Relaxed structures: Sc3Zn on amorphous ZrO2

The learned potential PET-MAD made the oxide and the electrode by melting and quenching. DFT then relaxed the atoms toward forces of 0.1 eV/Å.

A periodic stack of oxide and electrode (O84Sc41Zn13Zr42), relaxed in r2SCAN:
180
Lattice="10.5 0 0 0 10.5 0 0 0 25.4457" pbc="T T T"
Zr 6.461 8.278 0.029
O 0.029 8.389 0.005
Zr 7.876 1.596 0.134
O 0.992 5.189 0.131
Zr 4.056 10.357 0.135
Zr 3.577 3.148 0.485
O 4.491 8.393 0.705
O 6.144 10.437 0.697
O 1.696 2.176 0.85
O 7.359 3.491 0.983
O 6.025 6.405 1.149
Zr 10.441 6.57 1.107
O 9.786 2.666 1.264
O 2.392 10.014 1.312
O 7.955 8.38 1.356
O 4.405 1.585 1.491
O 3.634 4.734 1.784
O 1.982 7.186 1.755
Zr 4.108 6.882 1.99
O 0.057 10.397 2.014
O 7.989 1.038 2.146
O 9.474 5.263 2.414
Zr 0.781 1.791 2.744
Zr 8.737 9.601 2.684
Zr 5.924 0.804 2.811
Zr 8.401 3.415 2.782
Zr 1.618 8.864 2.909
O 10.152 7.789 3
O 3.703 8.448 3.306
O 6.559 2.544 3.6
O 2.4 2.763 3.581
O 6.985 9.775 3.73
O 5.001 6.036 3.768
O 9.915 2.681 3.899
Zr 3.486 4.497 3.863
O 1.622 0.301 4.054
O 7.731 4.883 4.346
Zr 9.32 6.205 4.273
O 4.539 0.4 4.352
O 2.018 5.588 4.359
O 9.44 9.902 4.653
O 1.745 8.326 4.994
Zr 3.107 1.587 5.178
O 4.408 3.357 5.328
Zr 3.918 8.967 5.252
Zr 6.067 6.52 5.461
O 8.098 7.358 5.518
Zr 6.899 3.128 5.609
O 5.858 8.6 5.772
Zr 7.674 9.669 5.798
O 10.349 5.735 5.928
Zr 0.672 9.898 5.96
O 3.968 6.992 6.053
O 6.973 1.043 6.151
O 1.179 1.795 6.309
Zr 1.939 6.509 6.252
O 2.838 10.305 6.386
O 8.636 3.431 6.665
Zr 0.192 3.584 6.705
O 6.189 4.953 6.725
O 2.202 4.5 7.011
O 9.363 9.399 7.104
Sc 9.458 7.267 7.35
Sc 4.425 3.962 7.384
Sc 5.995 1.229 7.969
Sc 2.222 1.179 8.059
Sc 7.696 4.112 8.388
Sc 9.551 10.335 8.91
Sc 1.912 4.749 9.087
Sc 1.454 7.839 9.266
Zn 9.746 5.681 9.649
Zn 7.139 9.638 9.671
Zn 4.167 6.262 9.832
Sc 4.489 9.385 9.8
Sc 10.433 2.836 10.112
Sc 7.022 6.869 10.078
Sc 3.985 2.143 10.291
Zn 5.77 4.246 10.454
Sc 7.318 1.796 10.747
Sc 1.613 10.323 10.822
Sc 9.603 8.123 11.371
Zn 3.378 4.528 11.649
Sc 3.206 7.784 11.934
Sc 0.912 5.581 12.038
Sc 8.254 4.5 12.059
Sc 6.698 9.546 12.348
Sc 9.626 0.647 12.37
Zn 3.906 0.058 12.458
Sc 1.865 2.308 12.578
Sc 5.487 5.969 12.851
Sc 5.305 2.478 13.137
Zn 7.932 2.06 13.884
Sc 1.062 9.13 13.892
Sc 8.215 7.026 14.125
Zn 2.864 6.944 14.423
Sc 10.209 3.768 14.489
Sc 3.079 4.291 14.525
Zn 0.388 6.421 14.575
Sc 5.029 8.86 14.636
Zn 0.347 1.174 15.002
Sc 3.138 0.929 15.221
Sc 6.839 4.272 15.234
Sc 8.497 10.021 15.276
Zn 6.15 0.987 15.46
Sc 4.733 6.267 16.304
Zn 2.556 8.628 16.267
Zn 10.204 8.056 16.363
Sc 8.844 2.365 16.811
Sc 9.228 5.476 17.005
Sc 1.757 6.121 17.01
O 3.207 1.559 17.18
Sc 7.188 7.739 17.202
Sc 1.625 2.922 17.273
Sc 4.725 9.811 17.438
Sc 4.966 2.523 17.465
Sc 0.668 10.456 17.587
Zr 7.863 0.049 18.471
O 8.007 6.181 18.497
O 8.262 2.288 18.794
O 5.561 0.675 18.856
Sc 6.28 5.064 18.95
O 2.449 6.014 18.912
O 7.375 8.673 19.042
O 9.83 10.482 19.173
O 1.602 3.305 19.252
O 1.945 10.398 19.255
O 5.332 3.261 19.43
Zr 3.734 7.598 19.503
Zr 10.2 2.635 19.812
Zr 0.743 6.204 20.055
Zr 3.805 0.276 20.196
Zr 3.384 4.07 20.176
O 4.753 5.93 20.165
O 10.021 7.877 20.16
Zr 8.096 7.215 20.295
Zr 6.82 1.831 20.403
O 9.916 4.635 20.413
Zr 0.573 9.698 20.628
O 7.236 5.309 20.838
O 2.013 7.936 20.768
O 4.42 8.972 21.08
O 3.037 2.235 21.153
O 7.799 0.118 21.43
O 0.253 1.291 21.357
O 8.565 2.601 21.437
O 2.031 5.127 21.357
O 6.584 7.751 21.563
O 5.278 0.973 21.685
O 2.379 10.276 21.775
O 4.58 4.137 22.055
Zr 5.69 5.898 22.234
O 9.045 6.584 22.226
Zr 8.844 4.472 22.294
Zr 6.234 9.594 22.348
O 10.13 9.549 22.616
Zr 9.167 1.001 22.805
Zr 2.931 8.483 22.761
Zr 2.337 1.474 22.882
O 3.759 6.635 22.938
Zr 5.519 2.664 23.123
O 6.971 4.411 23.238
O 0.159 4.487 23.178
Zr 2.028 5.433 23.315
O 1.251 7.314 23.351
O 6.986 1.296 23.733
Zr 9.481 7.886 23.671
O 7.658 8.873 23.817
O 4.856 9.317 23.809
O 0.635 1.449 23.949
O 8.974 2.839 24.109
O 2.393 3.518 24.133
O 6.177 6.686 24.085
O 3.987 1.546 24.192
O 2.365 9.954 24.227
O 5.179 3.853 24.915
O 9.226 0.297 24.964
Zr 0.312 3.316 25.005
O 8.83 6.226 25.105
Zr 6.896 5.15 25.281
Zr 0.72 10.307 25.427

A periodic stack of oxide and electrode (O84Sc41Zn13Zr42), relaxed in r2SCAN:
180
Lattice="10.5 0 0 0 10.5 0 0 0 24.626" pbc="T T T"
Zr 8.693 9.174 0.025
Zr 6.993 6.001 0.143
O 5.162 9.932 0.085
O 0.827 0.561 0.186
O 4.096 3.007 0.162
O 8.961 4.466 0.162
Zr 1.758 5.556 0.232
Zr 4.142 8.24 0.156
Zr 8.01 2.518 0.373
Zr 2.178 2.155 0.517
O 6.247 1.553 0.91
O 5.272 6.731 0.911
O 8.719 0.598 0.984
O 6.629 4.131 1.148
O 2.649 7.168 1.35
O 7.141 8.939 1.479
O 1.985 4.047 1.567
O 0.304 6.12 1.619
O 8.228 6.518 1.743
O 3.989 1.149 1.866
Zr 5.037 3.173 1.938
O 9.768 8.868 1.901
Zr 10.386 0.416 2.129
Zr 5.877 10.373 2.148
O 8.97 2.842 2.236
Zr 9.283 4.89 2.333
O 1.465 1.702 2.454
O 4.351 8.957 2.457
O 4.197 4.888 2.763
Zr 0.928 7.635 2.772
O 1.497 9.584 2.892
Zr 4.396 6.88 3.044
Zr 8.001 8.111 3.186
Zr 2.896 0.469 3.412
O 6.265 2.196 3.412
O 6.382 6.827 3.448
Zr 2.283 4.298 3.668
O 7.064 9.887 3.828
O 3.599 2.694 3.924
O 0.242 4.401 3.855
O 2.311 6.5 3.933
O 9.627 0.959 3.959
O 8.039 4.547 4.074
O 9.853 7.354 4.076
Zr 8.218 2.454 4.156
O 4.491 0.259 4.754
O 4.598 6.527 5.149
O 1.802 0.69 5.173
Zr 5.136 2.237 5.229
Zr 6.691 5.862 5.298
O 7.553 7.844 5.387
O 7.072 1.46 5.804
O 2.154 4.308 5.791
O 9.376 2.675 5.931
O 5.825 4.061 5.912
Sc 10.342 4.547 5.9
O 9.263 9.685 5.941
Zr 10.456 0.79 5.973
Zr 7.04 9.826 6.04
Zr 2.833 6.452 6.248
Zr 9.506 7.659 6.279
O 8.591 5.706 6.489
Zr 3.23 10.343 6.516
O 0.661 6.382 6.57
O 2.546 8.466 6.649
O 4.033 1.898 6.947
O 5.284 9.662 7.134
Sc 8.158 2.161 7.644
Sc 2.518 3.251 7.59
Sc 5.47 4.389 7.937
Zn 0.951 0.962 8.513
Sc 8.084 5.647 8.492
Sc 5.087 1.026 8.607
Sc 0.624 6.119 8.697
Sc 5.513 8.162 8.672
Sc 1.868 8.778 8.684
Zn 3.384 5.964 8.908
Zn 9.447 8.238 9.033
Zn 7.552 10.211 8.977
Sc 0.025 3.275 9.892
Sc 7.176 2.964 10.53
Sc 3.926 3.645 10.46
Zn 5.903 5.726 10.578
Sc 9.521 0.478 10.708
Sc 2.571 0.703 10.67
Zn 7.785 8.356 10.8
Zn 1.595 5.317 11.162
Sc 3.47 7.451 11.233
Sc 5.829 10.256 11.394
Sc 8.981 5.908 11.527
Sc 0.52 8.344 11.657
Zn 1.904 2.962 12.376
Sc 6.093 7.416 12.832
Zn 7.569 1.392 13.122
Sc 4.523 1.992 13.052
Sc 9.641 3.416 13.176
Sc 3.975 4.964 13.162
Sc 3.12 9.805 13.3
Sc 6.865 4.191 13.508
Sc 8.562 9.277 13.494
Sc 0.385 0.967 13.682
Sc 1.069 5.769 13.825
Zn 3.403 7.351 14.248
Sc 8.638 6.422 14.556
Sc 5.744 10.145 14.835
Sc 0.86 8.636 14.895
Zn 2.1 3.415 15.021
Zn 2.734 1.039 15.278
Sc 4.91 3.342 15.824
Sc 8.074 1.791 15.884
Sc 5.556 6.857 15.92
Zn 3.345 8.769 16.387
Sc 10.266 4.001 16.57
Sc 2.57 5.929 16.675
Sc 8 9.151 16.673
Sc 0.458 0.405 16.988
O 5.149 4.988 16.977
Sc 7.327 4.891 17.231
Sc 10.271 7.04 17.181
O 8.897 0.393 17.405
Sc 4.278 0.615 17.359
O 8.146 3.026 17.673
Sc 2.578 3.059 18.022
O 6.593 6.839 17.961
O 9.303 5.394 18.264
O 8.905 8.117 18.322
O 0.466 3.13 18.517
O 2.922 5.052 18.533
Zr 5.405 8.569 18.542
Zr 7.097 1.124 18.729
O 1.135 7.149 18.693
Zr 4.844 5.694 19.016
Zr 2.172 8.818 18.991
O 0.618 10.252 18.991
O 5.18 0.088 19.164
Zr 0.867 5.202 19.404
Zr 9.137 9.819 19.527
Zr 9.062 3.66 19.567
O 6.905 4.944 19.72
Zr 8.062 6.777 19.702
O 9.128 1.538 19.815
O 3.858 7.794 19.892
Zr 0.993 1.576 20.187
O 2.747 2.923 20.183
O 6.248 2.275 20.36
O 6.465 7.827 20.414
Zr 4.274 1.411 20.485
O 7.488 10.395 20.691
O 9.563 5.712 20.882
O 9.001 8.234 20.945
O 2.45 0.469 21.132
O 4.444 5.252 21.107
O 0.505 3.464 21.168
O 1.827 5.859 21.169
O 1.536 8.455 21.203
O 8.353 3.464 21.516
Zr 6.172 3.951 21.62
O 10.37 0.466 21.685
Zr 3.335 7.243 21.821
Zr 8.348 1.362 21.905
O 5.191 0.103 22.04
Zr 2.73 4.101 21.974
Zr 0.031 7.356 21.963
Zr 6.567 9.011 22.127
O 4.394 2.84 22.169
Zr 9.861 4.153 22.844
O 5.009 7.831 22.859
Zr 1.447 10.189 22.916
O 6.884 5.199 22.964
O 6.783 2.351 23.141
O 7.807 10.32 23.223
O 3.139 5.76 23.385
O 0.235 5.954 23.446
O 2.616 8.522 23.45
O 9.419 2.277 23.514
O 10.36 8.77 23.454
O 2.966 0.951 23.656
O 1.469 3.625 23.66
O 7.622 7.752 23.666
Zr 5.026 1.301 23.757

A periodic stack of oxide and electrode (O84Sc41Zn13Zr42), relaxed in r2SCAN:
180
Lattice="10.5 0 0 0 10.5 0 0 0 25.2651" pbc="T T T"
O 4.45 2.53 0.044
O 2.443 0.595 0.26
Zr 3.738 7.322 0.365
Zr 8.861 9.105 0.379
Zr 6.742 5.711 0.516
O 4.859 9.101 0.464
Zr 9.683 4.112 0.595
O 8.39 2.392 0.688
O 0.906 2.824 0.668
O 2.003 8.321 0.887
O 10.439 0.007 1.053
O 7.333 7.846 1.115
Zr 6.301 2.311 1.198
O 5.058 6.334 1.56
O 0.644 5.104 1.664
O 9.833 7.884 1.651
O 7.85 10.294 1.754
O 5.196 0.814 1.862
O 3.125 3.846 1.974
O 6.025 4.164 2.034
O 8.253 5.336 2.011
Zr 1.887 10.1 1.973
Zr 6.033 9.413 2.189
Zr 1.036 6.973 2.296
Zr 9.296 1.262 2.392
O 9.673 3.276 2.708
O 3.031 6.842 2.756
Zr 1.311 3.421 2.933
O 1.169 1.253 3.038
O 7.373 2.073 3.076
Zr 8.459 7.163 3.082
O 3.878 9.63 3.147
Zr 4.227 5.136 3.229
O 6.487 7.851 3.489
O 1.363 8.791 3.465
Zr 7.531 4.025 3.561
O 10.414 6.584 3.932
O 2.326 4.691 4.243
O 9.349 0.676 4.303
O 6.413 10.356 4.278
Zr 3.171 8.09 4.48
O 5.592 4.182 4.553
O 8.022 5.755 4.59
Zr 4.401 0.417 4.796
O 8.72 8.325 4.783
O 0.632 2.904 4.897
O 3.663 2.257 4.954
O 4.331 6.45 4.963
Zr 0.729 0.839 5.266
Zr 6.735 8.576 5.383
O 7.89 3.273 5.547
O 2.552 10.244 5.46
Zr 7.818 1.247 5.588
O 4.684 8.94 5.723
Zr 10.353 7.523 5.833
O 1.949 7.534 6.049
Zr 1.404 4.246 6.106
O 5.706 1.327 6.27
Zr 4.884 3.216 6.268
O 0.181 9.544 6.272
Zr 7.825 5.156 6.537
O 10.277 5.401 6.621
O 6.665 7.026 6.744
O 7.574 9.797 6.872
O 3.366 4.545 6.988
Sc 4.654 6.402 7.005
Sc 2.123 9.232 7.278
O 5.993 4.719 7.369
Sc 9.461 10.297 7.738
Zn 0.939 1.954 8.008
Sc 6.138 0.375 8.088
Sc 7.592 7.79 8.483
Sc 10.009 5.255 8.77
Sc 2.971 3.781 8.917
Zn 10.396 8.006 8.969
Zn 4.583 8.748 9.043
Sc 8.329 2.204 9.341
Sc 6.647 4.829 9.411
Sc 3.126 0.584 9.716
Zn 5.238 2.395 9.769
Zn 8.216 9.766 10.236
Sc 2.461 7.585 10.323
Sc 0.514 2.62 10.676
Sc 0.363 10.066 10.732
Zn 1.677 5.137 10.951
Zn 4.267 5.135 10.957
Sc 5.878 7.341 11.198
Sc 5.781 10.442 11.212
Zn 8.804 4.274 11.307
Sc 9.916 7.005 11.524
Sc 3.223 2.771 12.125
Sc 6.365 3.296 12.134
Sc 8.728 1.148 12.375
Zn 7.861 8.895 12.643
Sc 2.849 9.724 12.578
Sc 0.485 4.361 13.185
Sc 7.773 6.017 13.446
Sc 4.896 5.485 13.759
Sc 2.192 6.855 13.848
Sc 4.846 0.898 13.93
Sc 1.026 1.472 14.002
Sc 10.393 8.998 14.009
Sc 5.474 8.396 14.084
Sc 8.659 3.126 14.695
Zn 2.869 3.996 14.746
Zn 10.046 6.234 14.893
Sc 7.721 0.089 15.171
Sc 5.742 3.146 15.402
Zn 8.249 7.962 15.515
Sc 2.998 9.535 15.774
Sc 0.521 3.957 16.328
Zn 5.401 0.518 16.578
Sc 3.007 2.046 16.585
Sc 7.4 5.455 16.625
Sc 0.104 0.249 16.719
Sc 4.083 5.596 16.899
Sc 5.773 8.251 17.215
Sc 0.486 7.147 17.324
Sc 7.853 1.917 17.633
O 0.088 9.117 17.972
O 0.727 4.898 18.127
Sc 8.575 9.46 18.315
O 7.727 5.41 18.592
O 2.004 7.486 18.598
O 2.959 2.275 18.701
O 4.418 9.054 18.693
O 7.079 8.191 18.813
O 3.838 5.375 18.982
O 9.912 6.853 19.134
Zr 3.389 0.344 19.154
Zr 2.282 4.061 19.238
Zr 9.459 4.779 19.305
O 7.538 0.5 19.386
O 8.256 2.922 19.513
Zr 6.087 5.976 19.74
Zr 3.636 7.414 19.815
Zr 0.548 8.283 20.02
Zr 9.628 1.451 20.12
O 0.449 3.034 20.083
Zr 6.1 9.463 20.083
O 5.056 0.889 20.194
O 9.738 9.897 20.358
O 2.038 9.953 20.377
Zr 6.591 2.166 20.623
O 5.865 4.063 20.64
O 2.129 4.62 21.221
O 4.427 8.875 21.281
O 9.428 4.782 21.385
O 2.049 7.489 21.364
O 4.536 6.194 21.572
O 9.919 7.8 21.725
O 8.225 1.267 21.784
O 7.096 9.176 21.894
Zr 0.53 3.585 22.148
O 7.165 6.115 22.135
Zr 2.613 9.385 22.375
Zr 9.127 9.657 22.377
Zr 5.715 7.712 22.497
O 6.259 2.582 22.576
Zr 5.706 4.56 22.745
Zr 2.633 5.966 22.801
Zr 9.19 6.284 22.862
O 3.853 0.213 23.1
O 0.646 5.484 23.236
O 0.848 9.943 23.207
O 3.829 4.318 23.324
O 1.802 2.613 23.517
O 3.454 7.831 23.559
Zr 7.845 2.047 23.772
O 9.71 3.052 23.868
O 8.713 8.189 23.869
O 9.053 0.311 24.158
O 5.608 6.417 24.21
Zr 0.588 1.178 24.38
O 6.733 3.926 24.627
O 6.464 0.964 24.78
O 8.765 5.616 24.776
Zr 4.427 0.5 24.926
O 2.697 5.695 25.009
Zr 2.813 3.611 25.129
